Relaxed structures from a DFT study of an O vacancy near the interface of amorphous Al2O3 on amorphous In3GaZn2O8

They can include metastable forms and reference structures, such as a clean host or a free molecule. Learned potentials proposed many of the starting structures, and made any amorphous part.

A reaction's end (Al52Ga10H2In30O157Zn20), relaxed in r2SCAN:
271
Lattice="11 0 0 0 11 0 0 0 26.1985" pbc="T T T"
O 7.538 9.504 0.239
O 0.294 10.036 0.225
In 8.173 3.492 0.491
In 2.561 3.745 0.723
O 5.539 7.253 0.698
Zn 3.541 0.321 0.773
Zn 6.95 0.238 0.866
O 9.254 5.116 1.076
Ga 5.734 5.378 1.124
In 3.446 7.478 1.093
O 1.301 7.715 1.134
In 9.381 9.085 1.073
O 5.973 3.066 1.17
O 3.869 5.233 1.443
In 0.089 6.013 1.425
Zn 0.031 2.402 1.64
O 9.167 2.187 1.736
O 3.245 9.664 1.751
O 3.268 2.002 1.927
Zn 1.311 9.688 1.964
O 1.034 3.953 2.291
O 9.452 7.479 2.409
O 5.844 0.065 2.469
O 0.847 0.767 2.574
O 8.838 10.486 2.587
In 5.301 2.074 2.838
O 6.542 5.639 2.806
Zn 8.481 5.716 2.76
O 3.914 7.268 3.163
Ga 10.308 0.069 3.52
Ga 2.317 1.516 3.49
Zn 4.125 5.202 3.454
Zn 8.868 2.709 3.56
O 0.574 6.498 3.615
O 0.24 9.421 3.643
In 4.295 9.45 3.568
O 7.155 1.954 3.954
O 9.448 4.48 4.05
Ga 10.201 7.726 4.127
O 4.715 3.531 4.215
In 7.267 10.681 4.178
O 3.57 0.38 4.276
In 0.652 4.428 4.337
Zn 2.309 7.126 4.306
O 6.147 8.911 4.26
O 10.048 1.485 4.616
In 6.437 6.886 4.622
O 2.654 5.292 4.844
O 1.772 2.573 4.894
O 8.56 7.121 5.021
O 2.953 8.725 5.227
Zn 1.184 9.485 5.385
In 6.323 2.88 5.641
O 8.86 10.153 5.586
O 6.869 4.994 5.711
O 10.864 8.084 5.906
O 6.351 0.485 5.998
Zn 4.317 0.501 6.056
In 8.978 4.973 6.097
In 3.152 3.893 6.209
O 0.131 4.84 6.33
O 5.137 6.901 6.282
In 9.179 1.034 6.491
Zn 1.185 1.593 6.533
O 4.524 2.376 6.62
O 8.142 2.942 6.756
In 8.902 8.405 6.868
O 1.179 10.662 6.863
Zn 0.408 6.565 7.084
In 3.896 8.258 7.129
Zn 5.87 5.472 7.343
O 10.622 2.006 7.519
O 4.302 10.3 7.613
O 2.134 2.836 7.742
O 9.379 6.42 7.671
O 1.805 7.764 7.87
O 7.169 8.726 7.985
In 6.443 10.752 8.006
O 4.178 4.714 8.092
Ga 0.947 9.473 8.218
O 8.373 0.542 8.392
In 4.007 2.548 8.711
O 10.189 9.143 8.771
O 5.961 1.711 8.91
In 7.794 2.769 8.859
O 6.842 4.818 8.933
In 0.395 3.024 9.111
O 4.386 8.036 9.245
Zn 8.652 5.593 9.27
O 9.456 3.846 9.714
Zn 2.296 7.51 9.818
O 1.822 9.653 9.843
In 6.573 8.169 9.924
In 3.963 10.112 9.863
O 3.273 1.077 10.003
In 4.835 5.205 10.067
In 9.281 0.081 10.183
O 6.088 10.217 10.188
Ga 10.171 8.046 10.323
O 10.875 1.34 10.376
O 1.864 3.733 10.393
O 8.514 7.203 10.408
O 0.539 6.893 10.591
Zn 1.514 0.441 10.668
O 4.653 3.248 10.722
Zn 5.969 1.628 10.914
O 7.965 1.671 10.88
O 3.217 6.32 11.057
O 6.026 6.5 11.167
O 9.862 9.513 11.495
Ga 3.029 2.754 11.582
In 1.448 5.308 11.83
In 9.233 2.959 11.869
O 3.747 9.551 11.995
Zn 7.887 6.395 12.142
O 2.124 1.294 12.326
In 4.494 7.492 12.299
O 10.854 4.012 12.414
O 7.972 4.549 12.614
O 5.302 1.256 12.68
O 6.259 8.597 12.653
O 2.934 4.1 12.845
Zn 5.525 10.371 12.769
O 10.03 1.411 13.279
Ga 9.938 8.975 13.275
O 8.715 7.577 13.487
Ga 0.846 1.459 13.596
In 2.479 9.524 13.637
O 0.655 8.412 13.67
O 0.924 5.688 13.969
O 3.413 7.572 14.006
Al 10.973 4.249 14.14
Ga 5.9 2.075 14.189
O 5.692 3.919 14.24
Al 7.528 4.234 14.294
O 7.717 2.43 14.437
Zn 3.86 4.509 14.381
In 7.138 8.541 14.551
O 6.356 10.495 14.646
O 1.318 10.98 14.586
O 0.961 2.913 14.711
O 9.437 9.952 14.785
Al 0.795 7.123 14.883
O 9.471 4.518 15.051
In 9.16 1.096 15.193
O 7.289 5.717 15.376
O 3.093 9.438 15.702
O 10.263 7.29 15.796
O 5.263 1.625 15.929
O 4.068 5.817 15.902
Al 8.992 6.048 15.92
Al 3.641 7.68 15.858
O 5.652 7.73 15.963
O 1.926 6.917 16.181
Al 6.149 0.108 16.265
O 3.033 3.576 16.267
Al 9.813 8.982 16.258
Al 1.847 10.565 16.28
Al 5.774 5.928 16.421
Al 1.256 2.676 16.47
O 8.136 8.435 16.532
O 10.421 2.084 16.655
Al 2.379 5.238 16.677
O 7.836 0.424 16.765
O 2.102 1.194 16.86
O 0.303 9.745 16.927
Al 4.564 2.931 16.961
O 0.655 4.351 16.991
O 5.754 4.254 17.243
Al 9.817 3.646 17.294
O 5.515 9.889 17.364
O 8.961 5.251 17.508
Al 6.634 8.372 17.47
O 8.073 2.967 17.702
O 3.783 7.809 17.821
Al 7.337 4.569 18.034
O 6.678 6.468 18.015
O 2.576 10.305 18.186
Al 7.922 1.324 18.284
Al 4.085 9.459 18.298
O 2.513 5.339 18.432
O 4.198 2.117 18.466
Al 2.545 1.194 18.704
Al 0.83 9.639 18.666
O 1.418 2.616 18.784
Al 2.708 6.99 18.958
O 6.469 0.789 19.142
O 10.205 3.539 19.125
Al 1.082 4.405 19.067
O 7.141 8.862 19.124
O 1.325 8.035 19.211
O 9.316 0.924 19.308
O 10.125 9.115 19.254
O 0.016 5.809 19.447
O 0.777 0.239 19.525
Al 10.869 1.883 19.492
H 5.383 7.641 19.63
H 7.712 4.536 19.667
Al 7.035 7.122 19.774
Al 9.432 5.073 19.885
Al 10.591 7.479 19.904
Al 5.059 1.669 19.987
O 8.78 6.776 20.012
O 4.538 9.657 20.023
Al 6.369 10.156 20.184
Al 9.395 10.385 20.216
O 3.281 1.038 20.434
O 3.419 6.676 20.546
O 1.759 4.315 20.919
O 5.921 2.929 21.047
O 6.092 6.134 21.026
O 7.912 10.399 21.098
Al 4.878 7.64 21.183
O 0.372 1.91 21.252
Al 0.911 0.195 21.401
O 5.53 0.471 21.371
Al 3.779 10.585 21.406
O 2.078 9.855 21.536
O 9.72 4.656 21.598
O 0.066 7.459 21.618
Al 5.889 4.577 21.727
Al 2.832 5.499 21.688
O 10.378 10.389 21.675
O 6.218 8.709 21.813
Al 1.286 3.088 22.101
Al 6.496 1.66 22.372
O 4.186 4.55 22.382
Al 1.662 8.176 22.366
Al 0.007 5.784 22.499
O 3.634 8.177 22.513
Al 7.49 9.6 22.608
O 8.145 2.298 22.747
O 1.776 6.324 22.818
Al 8.79 4.134 23.032
O 2.638 2.381 23.08
O 7.099 4.763 23.063
O 0.521 4.048 23.33
O 3.929 10.892 23.258
O 0.915 0.39 23.409
O 8.921 8.93 23.435
Al 10.405 10.031 23.388
O 6.906 0.058 23.54
Al 4.009 3.324 23.644
O 5.508 2.378 23.733
O 9.693 5.894 23.732
Al 2.556 0.766 23.849
O 0.691 8.816 23.84
O 4.944 6.376 24.201
Al 4.086 7.857 24.172
Al 8.572 1.58 24.323
Al 5.332 10.76 24.342
Al 6.517 5.778 24.393
Al 9.178 7.416 24.389
O 9.781 0.317 24.588
O 9.309 3.36 24.668
O 5.32 9.057 24.777
O 7.5 7.17 24.877
Al 0.051 3.809 25
O 2.76 8.034 25.316
Al 0.47 0.566 25.383
O 3.958 3.314 25.402
O 2.288 0.516 25.53
Al 0.963 8.391 25.598
O 7.412 1.76 25.661
Al 5.613 2.458 25.659
O 5.128 0.678 25.849
O 6.608 4.719 25.783
O 10.212 7.749 25.773
Al 6.486 8.261 25.845
O 0.435 2.288 25.88
O 1.007 4.921 25.981
